Relaxed structures from a DFT study of an adlayer of Me-amd on Si-terminated NiSi2(111)

They can include metastable forms and reference structures, such as a clean host or a free molecule. Learned potentials proposed many of the starting structures, and made any amorphous part.

A slab (C16H36N8Ni36Si72), relaxed in rev-vdW-DF2 with the first 54 atoms held:
168
Lattice="11.5344 0 0 -5.7672 9.9891 0 0 0 30" pbc="T T F"
Si 0 2.22 6
Si 3.845 2.22 6
Si 7.69 2.22 6
Si -1.922 5.55 6
Si 1.922 5.55 6
Si 5.767 5.55 6
Si -3.845 8.879 6
Si 0 8.879 6
Si 3.845 8.879 6
Ni 1.922 1.11 6.785
Ni 5.767 1.11 6.785
Ni 9.612 1.11 6.785
Ni 0 4.44 6.785
Ni 3.845 4.44 6.785
Ni 7.69 4.44 6.785
Ni -1.922 7.769 6.785
Ni 1.922 7.769 6.785
Ni 5.767 7.769 6.785
Si 0 0 7.57
Si 3.845 0 7.57
Si 7.69 0 7.57
Si -1.922 3.33 7.57
Si 1.922 3.33 7.57
Si 5.767 3.33 7.57
Si -3.845 6.659 7.57
Si 0 6.659 7.57
Si 3.845 6.659 7.57
Si 1.922 1.11 9.139
Si 5.767 1.11 9.139
Si 9.612 1.11 9.139
Si 0 4.44 9.139
Si 3.845 4.44 9.139
Si 7.69 4.44 9.139
Si -1.922 7.769 9.139
Si 1.922 7.769 9.139
Si 5.767 7.769 9.139
Ni 0 0 9.924
Ni 3.845 0 9.924
Ni 7.69 0 9.924
Ni -1.922 3.33 9.924
Ni 1.922 3.33 9.924
Ni 5.767 3.33 9.924
Ni -3.845 6.659 9.924
Ni 0 6.659 9.924
Ni 3.845 6.659 9.924
Si 0 2.22 10.709
Si 3.845 2.22 10.709
Si 7.69 2.22 10.709
Si -1.922 5.55 10.709
Si 1.922 5.55 10.709
Si 5.767 5.55 10.709
Si -3.845 8.879 10.709
Si 0 8.879 10.709
Si 3.845 8.879 10.709
Si 3.898 0.012 12.288
Si -1.906 3.304 12.291
Si 1.954 3.321 12.283
Si 5.787 3.305 12.279
Si -3.814 6.649 12.287
Si 0.021 6.648 12.289
Si 3.856 6.61 12.289
Si -5.71 9.954 12.288
Si 1.956 9.977 12.287
Ni 0.053 2.188 12.992
Ni -1.908 5.526 13.009
Ni 5.791 5.508 13.028
Ni 3.883 8.824 13.022
Ni 0.049 8.878 13.031
Ni 3.871 2.231 13.094
Ni 7.689 2.205 13.104
Ni 1.925 5.528 13.092
Ni -3.759 8.883 13.075
Si 9.658 1.085 13.744
Si -0.009 4.392 13.847
Si 5.827 7.735 13.77
Si 1.961 1.118 13.936
Si 5.753 1.084 13.941
Si 3.87 4.447 13.922
Si 7.711 4.443 13.895
Si -1.838 7.731 13.869
Si 1.941 7.76 13.898
Si 0.022 2.139 15.401
Si -1.907 5.501 15.422
Si 5.81 5.523 15.448
Si 3.927 8.802 15.4
Si 7.662 2.205 15.499
Si 3.854 2.267 15.534
Si 1.89 5.524 15.498
Si -3.688 8.871 15.476
Si 0.082 8.882 15.469
Ni 9.649 1.013 15.972
Ni 5.939 7.742 16.009
Ni -0.091 4.307 16.112
Ni -1.735 7.683 16.15
Ni 7.706 4.445 16.218
Ni 3.847 4.537 16.242
Ni 1.993 7.767 16.216
Ni 1.946 1.11 16.267
Ni 5.726 1.094 16.273
Si 7.783 0.082 16.927
Si 5.737 9.869 16.884
Si 9.516 3.093 16.962
Si 1.843 3.441 16.995
Si 5.753 3.362 16.997
Si 0.134 6.45 17.036
Si -3.689 6.767 16.974
Si 4.04 6.884 17.004
Si -1.994 9.802 17.098
N 5.386 9.617 18.715
N 7.967 0.483 18.757
H 0.31 1.595 18.791
N 9.009 2.636 18.778
N 1.782 3.981 18.822
N -3.683 7.264 18.83
N 4.261 7.513 18.829
H 3.376 2.655 18.913
H 6.692 5.519 18.893
N 0.404 5.918 18.902
H 1.374 8.576 18.861
N -2.427 9.304 18.948
H -1.803 4.57 18.998
H 3.237 5.736 19.055
H -0.723 7.635 19.151
H 4.634 0.92 19.284
C 8.448 1.574 19.384
C 4.856 8.58 19.394
C 0.127 0.764 19.488
C 1.029 4.881 19.485
C -3.083 8.263 19.509
C 2.698 3.163 19.612
C -2.037 3.707 19.639
C 7.134 6.24 19.6
C 1.642 9.384 19.559
C 3.679 6.5 19.705
C -0.358 6.807 19.771
C 4.026 0.218 19.876
H 1.088 0.527 19.976
H 0.746 9.696 20.107
H 2.175 2.396 20.203
H -1.111 3.411 20.163
H -1.241 6.307 20.208
H 6.327 6.673 20.201
H -0.589 1.1 20.253
H 3.317 3.77 20.294
H 7.803 5.678 20.269
H 4.427 5.989 20.338
H 2.368 8.968 20.273
H 8.758 4.019 20.389
H 2.887 6.915 20.351
H 3.325 0.796 20.497
H 0.254 7.217 20.595
H -1.069 9.667 20.561
C 8.278 1.664 20.89
C 4.915 8.669 20.909
C 0.942 4.74 20.993
C -3.098 8.224 21.028
H 7.495 2.408 21.12
H 5.899 9.019 21.242
H 7.971 0.719 21.342
H 1.062 3.695 21.303
H 4.18 9.398 21.288
H 9.197 2 21.389
H -0.016 5.099 21.384
H -3.745 7.443 21.431
H 4.71 7.714 21.398
H -2.084 8.052 21.422
H -3.427 9.187 21.446
H 1.737 5.321 21.493

A slab (C20H45N10Ni36Si72), relaxed in rev-vdW-DF2 with the first 54 atoms held:
183
Lattice="11.5344 0 0 -5.7672 9.9891 0 0 0 30" pbc="T T F"
Si 0 2.22 6
Si 3.845 2.22 6
Si 7.69 2.22 6
Si -1.922 5.55 6
Si 1.922 5.55 6
Si 5.767 5.55 6
Si -3.845 8.879 6
Si 0 8.879 6
Si 3.845 8.879 6
Ni 1.922 1.11 6.785
Ni 5.767 1.11 6.785
Ni 9.612 1.11 6.785
Ni 0 4.44 6.785
Ni 3.845 4.44 6.785
Ni 7.69 4.44 6.785
Ni -1.922 7.769 6.785
Ni 1.922 7.769 6.785
Ni 5.767 7.769 6.785
Si 0 0 7.57
Si 3.845 0 7.57
Si 7.69 0 7.57
Si -1.922 3.33 7.57
Si 1.922 3.33 7.57
Si 5.767 3.33 7.57
Si -3.845 6.659 7.57
Si 0 6.659 7.57
Si 3.845 6.659 7.57
Si 1.922 1.11 9.139
Si 5.767 1.11 9.139
Si 9.612 1.11 9.139
Si 0 4.44 9.139
Si 3.845 4.44 9.139
Si 7.69 4.44 9.139
Si -1.922 7.769 9.139
Si 1.922 7.769 9.139
Si 5.767 7.769 9.139
Ni 0 0 9.924
Ni 3.845 0 9.924
Ni 7.69 0 9.924
Ni -1.922 3.33 9.924
Ni 1.922 3.33 9.924
Ni 5.767 3.33 9.924
Ni -3.845 6.659 9.924
Ni 0 6.659 9.924
Ni 3.845 6.659 9.924
Si 0 2.22 10.709
Si 3.845 2.22 10.709
Si 7.69 2.22 10.709
Si -1.922 5.55 10.709
Si 1.922 5.55 10.709
Si 5.767 5.55 10.709
Si -3.845 8.879 10.709
Si 0 8.879 10.709
Si 3.845 8.879 10.709
Si 0.045 0.016 12.292
Si 3.885 0.01 12.287
Si 7.746 0.009 12.293
Si 1.944 3.302 12.286
Si 5.785 3.295 12.281
Si 9.618 3.307 12.291
Si 0.028 6.634 12.296
Si 3.899 6.621 12.291
Si 7.698 6.63 12.292
Ni -1.919 5.514 13.011
Ni 1.973 5.504 13
Ni -3.806 8.892 13.023
Ni 0.055 8.896 13.022
Ni 3.92 8.876 13.028
Ni 0.013 2.221 13.082
Ni 3.858 2.212 13.073
Ni 7.705 2.211 13.084
Ni 5.798 5.479 13.076
Si -1.887 7.746 13.73
Si 1.977 7.736 13.714
Si 0.029 4.456 13.845
Si 5.827 7.713 13.8
Si 1.942 1.119 13.913
Si 5.772 1.136 13.938
Si 9.621 1.113 13.903
Si 3.878 4.405 13.991
Si 7.723 4.409 14.004
Si -1.913 5.539 15.442
Si 2.002 5.512 15.421
Si -3.773 8.871 15.416
Si 0.097 8.883 15.389
Si 3.988 8.857 15.406
Si -0.009 2.258 15.511
Si 3.825 2.205 15.552
Si 7.688 2.204 15.565
Si 5.818 5.415 15.557
Ni 2.079 7.737 15.935
Ni 5.934 7.668 16.048
Ni -1.814 7.768 15.959
Ni 0.033 4.542 16.108
Ni 1.855 1.091 16.22
Ni 9.616 1.062 16.205
Ni 5.724 1.07 16.256
Ni 3.843 4.395 16.339
Ni 7.784 4.4 16.371
Si 0.148 6.831 16.837
Si -2.004 9.834 16.948
Si 1.876 9.832 16.88
Si 5.746 9.809 16.949
Si -3.632 6.789 17.019
Si 3.966 6.849 16.95
Si -1.705 3.324 17.078
Si 1.762 3.348 17.097
Si 5.857 3.206 17.311
H 5.904 5.566 18.346
N 0.199 7.44 18.621
N 1.608 9.365 18.656
H 9.017 0.62 18.834
H 3.998 1.51 18.808
H 4.278 5.107 18.842
N 4.074 7.562 18.775
N 5.599 9.389 18.776
N -2.344 9.501 18.776
H 0.958 1.129 18.921
N -1.194 3.24 18.925
H -0.918 5.703 18.869
N -3.273 7.3 18.87
N 1.187 3.423 18.961
H 2.453 6.291 19.03
H 8.292 2.882 19.14
C 5.329 5.055 19.135
H 3.249 3.437 19.237
N 5.759 3.677 19.238
H 7.768 5.305 19.179
C 0.822 8.459 19.249
C -2.798 8.427 19.443
C 4.9 8.425 19.397
C 8.229 0.218 19.489
C 3.867 0.689 19.526
C -0.327 6.394 19.483
C 0.444 0.437 19.599
C -0.02 3.422 19.559
C 3.142 6.874 19.658
C 9.162 3.071 19.779
C 2.342 3.551 19.843
C -3.53 6.19 19.781
H 7.639 1.041 19.918
H 0.498 5.827 19.945
H 4.841 0.551 20.013
H 5.502 5.613 20.057
H -0.329 0.982 20.163
H 2.574 7.594 20.244
H 1.191 0.054 20.304
H 3.125 1.01 20.268
H 2.381 4.536 20.331
H -0.955 6.779 20.29
H 2.943 9.636 20.294
H 8.928 3.96 20.379
H -2.652 5.947 20.398
H 3.62 6.2 20.379
H 9.287 2.227 20.473
C 5.788 3.194 20.524
H 7.172 6.391 20.471
H 2.351 2.784 20.634
C 0.61 8.565 20.748
N 6.424 2.108 20.85
C 5.002 8.309 20.909
C -2.839 8.466 20.966
H -0.454 8.709 20.954
C -0.079 3.6 21.067
H 5.272 7.28 21.191
H 1.136 9.42 21.168
H 4.26 4.609 21.269
H 0.917 7.659 21.292
H -3.859 8.271 21.322
H 5.737 8.989 21.34
H -0.956 4.188 21.362
H -2.222 7.674 21.414
H 4.043 8.519 21.407
H -2.504 9.418 21.38
H 0.806 4.098 21.47
H -0.168 2.623 21.576
C 5.066 3.969 21.63
C 6.524 1.734 22.239
H 5.77 4.6 22.201
H 4.629 3.257 22.345
H 7.328 0.987 22.352
H 5.599 1.266 22.643
H 6.782 2.571 22.918

A slab (C20H45N10Ni36Si72), relaxed in rev-vdW-DF2 with the first 54 atoms held:
183
Lattice="11.5344 0 0 -5.7672 9.9891 0 0 0 30" pbc="T T F"
Si 0 2.22 6
Si 3.845 2.22 6
Si 7.69 2.22 6
Si -1.922 5.55 6
Si 1.922 5.55 6
Si 5.767 5.55 6
Si -3.845 8.879 6
Si 0 8.879 6
Si 3.845 8.879 6
Ni 1.922 1.11 6.785
Ni 5.767 1.11 6.785
Ni 9.612 1.11 6.785
Ni 0 4.44 6.785
Ni 3.845 4.44 6.785
Ni 7.69 4.44 6.785
Ni -1.922 7.769 6.785
Ni 1.922 7.769 6.785
Ni 5.767 7.769 6.785
Si 0 0 7.57
Si 3.845 0 7.57
Si 7.69 0 7.57
Si -1.922 3.33 7.57
Si 1.922 3.33 7.57
Si 5.767 3.33 7.57
Si -3.845 6.659 7.57
Si 0 6.659 7.57
Si 3.845 6.659 7.57
Si 1.922 1.11 9.139
Si 5.767 1.11 9.139
Si 9.612 1.11 9.139
Si 0 4.44 9.139
Si 3.845 4.44 9.139
Si 7.69 4.44 9.139
Si -1.922 7.769 9.139
Si 1.922 7.769 9.139
Si 5.767 7.769 9.139
Ni 0 0 9.924
Ni 3.845 0 9.924
Ni 7.69 0 9.924
Ni -1.922 3.33 9.924
Ni 1.922 3.33 9.924
Ni 5.767 3.33 9.924
Ni -3.845 6.659 9.924
Ni 0 6.659 9.924
Ni 3.845 6.659 9.924
Si 0 2.22 10.709
Si 3.845 2.22 10.709
Si 7.69 2.22 10.709
Si -1.922 5.55 10.709
Si 1.922 5.55 10.709
Si 5.767 5.55 10.709
Si -3.845 8.879 10.709
Si 0 8.879 10.709
Si 3.845 8.879 10.709
Si 3.89 0.016 12.289
Si -1.905 3.31 12.293
Si 1.961 3.327 12.288
Si 5.79 3.306 12.28
Si -3.822 6.649 12.289
Si 3.862 6.608 12.293
Si 0.015 6.652 12.3
Si -5.708 9.959 12.29
Si 1.956 9.977 12.288
Ni 0.057 2.196 12.992
Ni -1.923 5.524 13.018
Ni 5.793 5.508 13.028
Ni 3.892 8.826 13.017
Ni 0.04 8.893 13.028
Ni 3.875 2.232 13.067
Ni 7.694 2.206 13.091
Ni 1.932 5.533 13.086
Ni -3.774 8.883 13.075
Si 9.66 1.094 13.717
Si -0.004 4.406 13.838
Si 5.825 7.718 13.802
Si 1.976 1.127 13.921
Si 3.882 4.437 13.947
Si 7.693 4.436 13.939
Si -1.85 7.737 13.852
Si 1.938 7.769 13.876
Si 5.75 1.104 13.968
Si 0.044 2.168 15.406
Si -1.935 5.494 15.446
Si 3.935 8.809 15.384
Si 7.676 2.202 15.495
Si 1.919 5.537 15.497
Si 5.797 5.492 15.488
Si -3.709 8.862 15.477
Si 0.066 8.898 15.472
Si 3.872 2.266 15.552
Ni 9.679 1.026 15.934
Ni -0.08 4.334 16.097
Ni -1.76 7.683 16.118
Ni 5.93 7.722 16.052
Ni 1.954 1.124 16.235
Ni 1.982 7.8 16.177
Ni 5.74 1.101 16.306
Ni 7.689 4.401 16.269
Ni 3.859 4.499 16.254
Si 5.761 9.884 16.846
Si 7.822 0.12 16.9
Si 9.557 3.116 16.943
Si 1.854 3.49 17.028
Si 0.123 6.49 16.981
Si -3.693 6.723 17.018
Si 3.977 6.963 17.053
Si -2.002 9.803 17.065
Si 5.807 3.259 17.293
H 5.843 5.624 18.309
N 8.083 0.553 18.708
H 0.687 1.554 18.697
N 5.562 9.671 18.688
N 9.324 2.58 18.755
N 0.398 6.076 18.834
N 1.728 4.107 18.857
H 4.242 5.158 18.907
N -3.431 7.13 18.882
N 4.134 7.782 18.873
H 1.525 8.646 18.864
N -2.504 9.338 18.883
H -1.274 4.404 19.008
H -0.607 7.875 19.032
H 3.231 2.701 19.054
C 5.315 5.111 19.128
H 7.865 5.065 19.099
H 4.434 1.05 19.151
N 5.753 3.735 19.203
H 2.576 6.504 19.264
C 0.462 0.755 19.417
C 8.73 1.529 19.357
C 4.946 8.713 19.398
C 1.46 9.599 19.405
H 0.435 9.973 19.363
C 1.004 5.054 19.471
C -3 8.25 19.497
C -1.508 3.521 19.614
C 2.549 3.257 19.708
C 8.023 5.947 19.736
C -0.239 7.073 19.682
C 3.887 0.327 19.766
H 1.413 0.428 19.844
C 3.284 7.098 19.842
H -0.559 3.108 19.987
H 5.523 5.684 20.032
H -0.169 1.157 20.216
H -1.091 6.654 20.227
H 1.958 2.532 20.291
H -2.587 5.801 20.309
H 3.172 0.881 20.394
H 3.152 3.847 20.409
H 0.456 7.496 20.424
H -1.158 9.838 20.438
C 5.72 3.175 20.461
H -2.111 3.833 20.478
H 7.206 6.003 20.464
H 3.82 6.432 20.532
H 2.72 7.807 20.461
H 1.723 9.433 20.455
N 6.002 1.924 20.666
C 8.85 1.5 20.867
C 5.142 8.684 20.901
C 0.904 5.019 20.985
C -3.031 8.279 21.019
H 9.899 1.584 21.181
H 5.34 7.652 21.228
H 5.973 9.31 21.231
H 8.436 0.599 21.317
H 8.314 2.354 21.299
H -0.095 5.315 21.326
H 1.11 4.022 21.387
H 1.622 5.718 21.447
H -3.748 7.564 21.428
H 4.239 9.015 21.438
H -3.302 9.275 21.388
H 4.571 4.779 21.488
H -2.044 8.05 21.455
C 5.398 4.081 21.658
H 6.283 4.681 21.932
H 6.155 0.293 21.953
C 5.902 1.367 21.993
H 4.88 1.424 22.424
H 5.135 3.478 22.533
H 6.587 1.819 22.74

A slab (C20H45N10Ni36Si72), relaxed in rev-vdW-DF2 with the first 54 atoms held:
183
Lattice="11.5344 0 0 -5.7672 9.9891 0 0 0 30" pbc="T T F"
Si 0 2.22 6
Si 3.845 2.22 6
Si 7.69 2.22 6
Si -1.922 5.55 6
Si 1.922 5.55 6
Si 5.767 5.55 6
Si -3.845 8.879 6
Si 0 8.879 6
Si 3.845 8.879 6
Ni 1.922 1.11 6.785
Ni 5.767 1.11 6.785
Ni 9.612 1.11 6.785
Ni 0 4.44 6.785
Ni 3.845 4.44 6.785
Ni 7.69 4.44 6.785
Ni -1.922 7.769 6.785
Ni 1.922 7.769 6.785
Ni 5.767 7.769 6.785
Si 0 0 7.57
Si 3.845 0 7.57
Si 7.69 0 7.57
Si -1.922 3.33 7.57
Si 1.922 3.33 7.57
Si 5.767 3.33 7.57
Si -3.845 6.659 7.57
Si 0 6.659 7.57
Si 3.845 6.659 7.57
Si 1.922 1.11 9.139
Si 5.767 1.11 9.139
Si 9.612 1.11 9.139
Si 0 4.44 9.139
Si 3.845 4.44 9.139
Si 7.69 4.44 9.139
Si -1.922 7.769 9.139
Si 1.922 7.769 9.139
Si 5.767 7.769 9.139
Ni 0 0 9.924
Ni 3.845 0 9.924
Ni 7.69 0 9.924
Ni -1.922 3.33 9.924
Ni 1.922 3.33 9.924
Ni 5.767 3.33 9.924
Ni -3.845 6.659 9.924
Ni 0 6.659 9.924
Ni 3.845 6.659 9.924
Si 0 2.22 10.709
Si 3.845 2.22 10.709
Si 7.69 2.22 10.709
Si -1.922 5.55 10.709
Si 1.922 5.55 10.709
Si 5.767 5.55 10.709
Si -3.845 8.879 10.709
Si 0 8.879 10.709
Si 3.845 8.879 10.709
Si 1.962 3.295 12.295
Si 5.793 3.327 12.284
Si 9.612 3.291 12.289
Si -3.821 6.643 12.28
Si 3.891 6.62 12.284
Si 0.024 6.653 12.296
Si -5.715 9.931 12.291
Si -1.872 9.983 12.291
Si 1.957 9.985 12.288
Ni 0.03 2.153 13.02
Ni -1.932 5.516 12.998
Ni 1.965 5.524 13.038
Ni 3.896 8.827 13.018
Ni 0.05 8.89 13.035
Ni 3.891 2.204 13.051
Ni 7.678 2.22 13.073
Ni 5.819 5.539 13.091
Ni -3.778 8.853 13.077
Si 0.005 4.411 13.697
Si 9.6 1.074 13.775
Si -1.843 7.728 13.838
Si 1.959 7.76 13.838
Si 1.992 1.094 13.874
Si 3.911 4.41 13.886
Si 5.826 7.754 13.912
Si 5.786 1.099 14.003
Si 7.711 4.412 14
Si 0.017 2.098 15.398
Si -1.888 5.473 15.421
Si 1.984 5.498 15.404
Si 3.909 8.827 15.406
Si 3.932 2.225 15.541
Si -3.692 8.841 15.493
Si 0.113 8.891 15.494
Si 7.642 2.211 15.572
Si 5.859 5.542 15.555
Ni 0 4.311 15.91
Ni 9.548 1.02 16.006
Ni -1.711 7.656 16.089
Ni 2 7.706 16.128
Ni 1.99 1.093 16.162
Ni 3.916 4.458 16.177
Ni 5.897 7.83 16.233
Ni 5.773 1.083 16.36
Ni 7.752 4.439 16.351
Si 1.883 3.401 16.837
Si -1.78 3.14 16.886
Si 0.194 6.391 16.91
Si 3.942 6.736 16.86
Si -0.06 0.148 16.957
Si -3.635 6.784 17.036
Si -1.922 9.79 17.031
Si 2.026 9.825 17.114
Si 5.756 3.42 17.393
H 7.775 2.067 18.49
H 3.586 4.847 18.642
N -0.293 0.669 18.742
N -1.322 2.827 18.674
N 1.583 3.72 18.652
N 0.667 5.917 18.706
H 2.021 1.692 18.801
H -1.8 4.854 18.761
N 7.859 0.015 18.947
N -3.406 7.277 18.856
H 0.055 7.897 18.93
N -2.187 9.328 18.861
H 6.422 8.834 18.994
H 4.552 1.164 19.09
H 6.913 5.594 19.06
C 7.519 1.386 19.312
C -0.869 1.743 19.325
N 5.328 3.818 19.293
C 1.108 4.796 19.305
H 4.841 5.899 19.292
C 2.178 2.607 19.391
C -1.812 3.985 19.437
C 4.359 4.913 19.412
H 6.452 1.52 19.525
H 3.261 2.762 19.465
C -2.725 8.257 19.475
C 0.207 7.01 19.563
C -5.474 9.652 19.628
C 4.269 0.306 19.714
C 7.402 6.333 19.706
H 8.688 3.838 19.785
H -0.753 6.761 20.042
N 3.276 8.23 19.951
C 2.444 9.224 20.031
H -0.571 9.872 20.131
H 1.141 0.086 20.193
H 8.089 1.717 20.183
H -1.17 4.222 20.293
H 6.638 6.843 20.318
H 0.949 7.266 20.325
H 5.327 9.221 20.317
H 1.76 2.459 20.393
H 3.883 4.912 20.402
H 8.054 5.756 20.372
H 3.633 0.659 20.54
C 5.804 3.556 20.593
C 10.556 1.69 20.833
C 1.104 4.741 20.823
N 7.042 3.684 20.921
H 4.494 6.935 21.048
C -2.603 8.187 20.987
H 10.094 0.74 21.13
H 9.952 2.503 21.238
H 0.75 3.773 21.19
H 2.124 4.88 21.214
C 3.62 7.58 21.202
H 6.749 0.313 21.282
H 0.011 1.71 21.317
H 3.777 3.031 21.298
H 0.468 5.509 21.268
H -1.647 8.593 21.334
H -2.689 7.162 21.357
C 1.808 9.592 21.375
H -3.404 8.774 21.469
H 2.812 6.937 21.607
C 4.797 3.145 21.668
H 1.43 8.682 21.865
H 3.88 8.29 22.014
H 8.308 0.042 22.071
H 5.115 2.178 22.094
C 7.455 3.425 22.283
H 8.527 3.662 22.384
H 4.787 3.862 22.505
H 7.321 2.372 22.598
H 6.916 4.049 23.021
